Relaxed crystal structures

LiAgO2 (P42/mmc), relaxed in r2SCAN:
{"group": "P4_2/mmc", "cell": {"a": 3.074, "c": 9.765}, "sites": [["Ag", "2a", 0, 0, 0], ["Li", "2f", 0.5, 0.5, 0.25], ["O", "4i", 0, 0.5, 0.133]]}

KTlO2 (R-3m), relaxed in r2SCAN:
{"group": "R-3m", "cell": {"a": 3.449, "c": 18.3}, "sites": [["K", "3a", 0, 0, 0], ["Tl", "3b", 0, 0, 0.5], ["O", "6c", 0, 0, 0.232]]}
